Relaxed structures from a DFT study of CCHCHCHC(C)CC adsorbed on Mo(321)

They can include metastable forms and reference structures, such as a clean host or a free molecule. Learned potentials proposed many of the starting structures, and made any amorphous part.

A slab (C8H3Mo66), relaxed in rev-vdW-DF2 with the first 30 atoms held:
77
Lattice="9.9571 0 0 -1.9914 11.1768 0 0 0 25" pbc="T T F"
Mo 0 0 6
Mo 7.966 1.863 6
Mo 5.974 3.726 6
Mo 3.983 5.588 6
Mo 1.991 7.451 6
Mo 0 9.314 6
Mo 2.987 0.532 6.841
Mo 0.996 2.395 6.841
Mo 8.961 4.258 6.841
Mo 6.97 6.121 6.841
Mo 4.978 7.983 6.841
Mo 2.987 9.846 6.841
Mo 5.974 1.065 7.683
Mo 3.983 2.927 7.683
Mo 1.991 4.79 7.683
Mo 0 6.653 7.683
Mo 7.966 8.516 7.683
Mo 5.974 10.379 7.683
Mo 8.961 1.597 8.525
Mo 6.97 3.46 8.525
Mo 4.978 5.322 8.525
Mo 2.987 7.185 8.525
Mo 0.996 9.048 8.525
Mo -0.996 10.911 8.525
Mo 3.983 0.266 9.366
Mo 1.991 2.129 9.366
Mo 0 3.992 9.366
Mo 7.966 5.854 9.366
Mo 5.974 7.717 9.366
Mo 3.983 9.58 9.366
Mo 6.986 0.799 10.214
Mo 4.991 2.654 10.233
Mo 2.995 4.518 10.202
Mo 0.995 6.386 10.205
Mo -0.991 8.257 10.172
Mo 6.986 10.116 10.205
Mo 4.021 6.909 11.046
Mo 0.038 1.305 11.066
Mo 7.999 3.194 11.076
Mo 6.021 5.029 11.078
Mo 2.031 8.737 11.088
Mo 0.041 10.621 11.074
Mo 3.004 1.825 11.929
Mo 1.012 3.72 11.906
Mo -0.949 5.605 11.869
Mo 7.053 7.457 11.865
Mo 5.034 9.315 11.898
Mo 3.013 11.108 11.931
Mo 4.029 4.272 12.729
Mo -0.02 8.018 12.746
Mo 8.004 0.527 12.764
Mo 6.035 2.312 12.787
Mo 2 6.088 12.79
Mo 7.984 9.843 12.769
Mo 0.987 1.05 13.506
Mo 8.959 2.952 13.475
Mo 5.036 6.755 13.481
Mo 6.906 4.752 13.602
Mo 2.936 8.492 13.614
Mo 0.947 10.393 13.553
Mo 7.838 7.171 14.232
Mo 5.948 9.078 14.241
Mo 4.005 1.64 14.255
Mo 1.853 3.462 14.302
C 3.464 5.872 14.347
Mo 3.924 10.82 14.25
C 5.292 3.58 14.425
Mo -0.059 5.416 14.357
C 1.146 7.442 14.412
C 4.012 3.683 15.05
C 3.239 4.898 15.394
C 0.789 7.083 15.766
C 2.093 4.857 16.247
H 0.123 7.773 16.304
C 1.1 5.887 16.462
H 2.087 4.062 17.002
H 0.515 5.741 17.375

A slab (C8H3Mo66), relaxed in rev-vdW-DF2 with the first 30 atoms held:
77
Lattice="9.9571 0 0 -1.9914 11.1768 0 0 0 25" pbc="T T F"
Mo 0 0 6
Mo 7.966 1.863 6
Mo 5.974 3.726 6
Mo 3.983 5.588 6
Mo 1.991 7.451 6
Mo 0 9.314 6
Mo 2.987 0.532 6.841
Mo 0.996 2.395 6.841
Mo 8.961 4.258 6.841
Mo 6.97 6.121 6.841
Mo 4.978 7.983 6.841
Mo 2.987 9.846 6.841
Mo 5.974 1.065 7.683
Mo 3.983 2.927 7.683
Mo 1.991 4.79 7.683
Mo 0 6.653 7.683
Mo 7.966 8.516 7.683
Mo 5.974 10.379 7.683
Mo 8.961 1.597 8.525
Mo 6.97 3.46 8.525
Mo 4.978 5.322 8.525
Mo 2.987 7.185 8.525
Mo 0.996 9.048 8.525
Mo -0.996 10.911 8.525
Mo 3.983 0.266 9.366
Mo 1.991 2.129 9.366
Mo 0 3.992 9.366
Mo 7.966 5.854 9.366
Mo 5.974 7.717 9.366
Mo 3.983 9.58 9.366
Mo 6.979 0.801 10.219
Mo 4.991 2.648 10.197
Mo 2.987 4.519 10.161
Mo 1.006 6.387 10.213
Mo -0.974 8.252 10.209
Mo 6.982 10.112 10.218
Mo 6.027 5.04 11.047
Mo 0.037 1.302 11.074
Mo 7.995 3.184 11.079
Mo 4.029 6.905 11.065
Mo 2.026 8.751 11.113
Mo 0.039 10.611 11.091
Mo -0.948 5.583 11.846
Mo 3.004 1.824 11.922
Mo 1.007 3.7 11.883
Mo 7.041 7.44 11.882
Mo 5.032 9.293 11.909
Mo 3.016 11.143 11.945
Mo 4.003 4.189 12.623
Mo 2.055 6.049 12.736
Mo 7.959 0.539 12.773
Mo 5.998 2.376 12.782
Mo 0.03 7.971 12.805
Mo 7.993 9.852 12.761
Mo 0.96 1.06 13.518
Mo 8.925 2.934 13.5
Mo 5.025 6.664 13.522
Mo 6.925 4.764 13.588
Mo 0.976 10.45 13.632
Mo 2.934 8.522 13.676
Mo 7.878 7.177 14.219
Mo 5.965 9.077 14.211
Mo 3.985 1.705 14.273
Mo 1.889 3.458 14.273
Mo -0.071 5.262 14.295
Mo 3.969 10.95 14.256
C 5.091 4.476 14.493
C 3.204 6.638 14.489
C 1.085 8.566 14.619
C 3.78 4.256 14.974
C 2.865 5.456 15.223
C 0.318 7.639 15.41
H -0.591 8.11 15.865
C 1.658 5.376 16.024
C 0.615 6.389 16.112
H 1.636 4.641 16.837
H -0.084 6.2 16.934
